Relaxed structures: Pnma YCuS2(100) on Cmcm SnSe(010)

3 cells of YCuS2(100) on 4 of SnSe(010), with [001] along [101]; the film is strained by +1.8% and −3.7% in the plane and +1.6% along its normal. The learned potential PET-MAD placed the film on the substrate, for up to three pairs of terminations. DFT then relaxed up to 6 Å on each side of the interface, with the rest of the substrate held and the rest of the film rigid, and the same atoms of each slab alone.

The interface (18 Cu, 36 S, 32 Se, 32 Sn and 18 Y atoms), relaxed in r2SCAN+rVV10:
136
Lattice="4.2284 4.2553 0 -8.4568 8.5105 0 0 0 56" pbc="T T F"
Sn -3.308 4.089 6.83
Sn 0.921 4.089 6.83
Sn -7.536 8.344 6.83
Sn -3.308 8.344 6.83
Se -1.036 2.057 7.075
Se -5.265 6.312 7.075
Se -1.036 6.312 7.075
Se -5.265 10.567 7.075
Se -3.156 4.179 9.53
Se 1.073 4.179 9.53
Se -7.384 8.434 9.53
Se -3.156 8.434 9.53
Sn -1.209 1.94 9.778
Sn -5.438 6.195 9.778
Sn -1.209 6.195 9.778
Sn -5.438 10.45 9.778
Sn 1.057 2.128 12.766
Sn -3.171 6.383 12.766
Sn 1.057 6.383 12.766
Sn -3.171 10.638 12.766
Se -1.057 4.255 13.012
Se 3.171 4.255 13.012
Se -5.285 8.511 13.012
Se -1.057 8.511 13.012
Se 1.057 2.128 15.472
Se -3.171 6.383 15.472
Se 1.057 6.383 15.472
Se -3.171 10.638 15.472
Sn -1.057 4.255 15.718
Sn 3.171 4.255 15.718
Sn -5.285 8.511 15.718
Sn -1.057 8.511 15.718
Sn -3.171 4.255 18.635
Sn 1.057 4.255 18.635
Sn -7.4 8.511 18.635
Sn -3.171 8.511 18.635
Se -1.057 2.128 18.881
Se -5.285 6.383 18.881
Se -1.057 6.383 18.881
Se -5.285 10.638 18.881
Se -3.171 4.255 21.341
Se 1.057 4.255 21.341
Se -7.4 8.511 21.341
Se -3.171 8.511 21.341
Sn -1.057 2.128 21.587
Sn -5.285 6.383 21.587
Sn -1.057 6.383 21.587
Sn -5.285 10.638 21.587
Sn -3.16 6.611 24.443
Sn 1.046 2.362 24.464
Se -5.176 8.572 24.478
Sn -3.085 10.982 24.567
Se -0.921 4.346 24.798
Sn 1.234 6.737 24.892
Se -0.757 8.709 25.042
Se 3.428 4.47 25.062
Se 1.302 2.313 27.136
Se -2.946 6.608 27.132
Sn -5.198 8.704 27.263
Se -3.021 10.717 27.306
Sn -0.953 4.513 27.6
Sn -1.211 8.653 27.693
Sn 3.113 4.29 27.757
Se 1.288 6.479 27.801
S -5.37 8.321 30.117
S 0.274 2.691 30.165
S -2.503 5.49 30.162
Y -2.183 3.024 30.975
Y -4.936 5.89 31.028
Y -7.8 8.768 31.024
S -3.252 10.47 32.233
Cu 0.746 3.152 32.327
S 2.375 4.784 32.251
Cu -2.039 5.964 32.325
S -0.444 7.628 32.252
Cu -4.865 8.826 32.285
S -1.203 4.006 33.364
Cu 0.419 5.655 33.39
S -4 6.865 33.359
Cu -2.388 8.517 33.377
S -6.817 9.696 33.359
Cu -5.2 11.342 33.378
Y -0.83 1.556 34.62
Y -3.644 4.387 34.621
Y -6.467 7.226 34.619
S 0.946 6.189 35.547
S -1.873 9.026 35.547
S -4.691 11.862 35.547
S 0.241 2.642 36.821
S -2.578 5.479 36.821
S -5.397 8.316 36.821
Y -0.119 5.101 37.765
Y -2.938 7.938 37.765
Y -5.757 10.774 37.765
Cu -0.33 2.071 38.95
Cu -3.149 4.908 38.95
Cu -5.968 7.745 38.95
S 2.29 4.696 39.09
S -0.529 7.533 39.09
S -3.348 10.37 39.09
S -1.205 4.025 40.081
S -4.024 6.862 40.081
S -6.843 9.699 40.081
Cu 1.414 6.652 40.225
Cu -1.405 9.489 40.225
Cu -4.223 12.326 40.225
Y 1.205 3.622 41.405
Y -1.614 6.459 41.405
Y -4.433 9.296 41.405
S 0.844 6.077 42.353
S -1.975 8.914 42.353
S -4.794 11.751 42.353
S 0.14 2.531 43.624
S -2.679 5.368 43.624
S -5.498 8.205 43.624
Y -2.31 2.916 44.563
Y -5.129 5.753 44.563
Y -7.948 8.59 44.563
Cu 0.682 3.079 45.772
Cu -2.136 5.915 45.772
Cu -4.955 8.752 45.772
S 2.291 4.718 45.851
S -0.528 7.555 45.851
S -3.347 10.391 45.851
S -1.25 3.973 46.89
S -4.069 6.81 46.89
S -6.888 9.647 46.89
Cu 0.36 5.611 47.061
Cu -2.459 8.448 47.061
Cu -5.277 11.285 47.061
Y -0.964 1.431 48.117
Y -3.782 4.268 48.117
Y -6.601 7.105 48.117
S 0.938 6.191 49.178
S -1.881 9.028 49.178
S -4.7 11.865 49.178

The strained slab of Pnma YCuS2(100) alone (18 Cu, 36 S and 18 Y atoms), relaxed in r2SCAN+rVV10:
72
Lattice="4.2284 4.2553 0 -8.4568 8.5105 0 0 0 33.6" pbc="T T F"
S 0.183 2.553 7.225
S -2.635 5.39 7.226
S -5.454 8.227 7.225
Y -2.146 3.058 8.277
Y -4.964 5.896 8.277
Y -7.783 8.732 8.277
Cu -4.881 8.804 9.35
Cu 0.754 3.131 9.35
Cu -2.061 5.963 9.351
S 2.359 4.764 9.481
S -0.46 7.602 9.48
S -3.279 10.439 9.48
S -1.172 4.025 10.551
Cu 0.432 5.677 10.605
S -3.991 6.863 10.551
Cu -2.387 8.513 10.605
S -6.81 9.7 10.551
Cu -5.205 11.349 10.605
Y -0.812 1.561 11.827
Y -3.631 4.398 11.827
Y -6.45 7.235 11.827
S 0.967 6.202 12.762
S -1.852 9.039 12.762
S -4.671 11.876 12.762
S 0.262 2.656 14.037
S -2.557 5.492 14.037
S -5.376 8.329 14.037
Y -0.098 5.114 14.98
Y -2.917 7.951 14.98
Y -5.736 10.788 14.98
Cu -0.309 2.085 16.166
Cu -3.128 4.921 16.166
Cu -5.947 7.758 16.166
S 2.311 4.709 16.305
S -0.508 7.546 16.305
S -3.327 10.383 16.305
S -1.184 4.038 17.297
S -4.003 6.875 17.297
S -6.822 9.712 17.297
Cu 1.435 6.665 17.441
Cu -1.384 9.502 17.441
Cu -4.203 12.339 17.441
Y 1.225 3.635 18.621
Y -1.594 6.472 18.621
Y -4.413 9.309 18.621
S 0.865 6.09 19.569
S -1.954 8.927 19.569
S -4.773 11.764 19.569
S 0.161 2.545 20.839
S -2.659 5.381 20.839
S -5.477 8.218 20.839
Y -2.289 2.93 21.779
Y -5.108 5.766 21.779
Y -7.927 8.603 21.779
Cu 0.703 3.092 22.987
Cu -2.116 5.929 22.987
Cu -4.935 8.765 22.987
S 2.312 4.731 23.067
S -0.507 7.568 23.067
S -3.326 10.405 23.067
S -1.229 3.986 24.106
S -4.048 6.823 24.106
S -6.867 9.66 24.106
Cu 0.381 5.624 24.277
Cu -2.438 8.461 24.277
Cu -5.257 11.298 24.277
Y -0.943 1.445 25.332
Y -3.762 4.281 25.332
Y -6.581 7.118 25.332
S 0.958 6.205 26.393
S -1.861 9.042 26.393
S -4.679 11.878 26.393
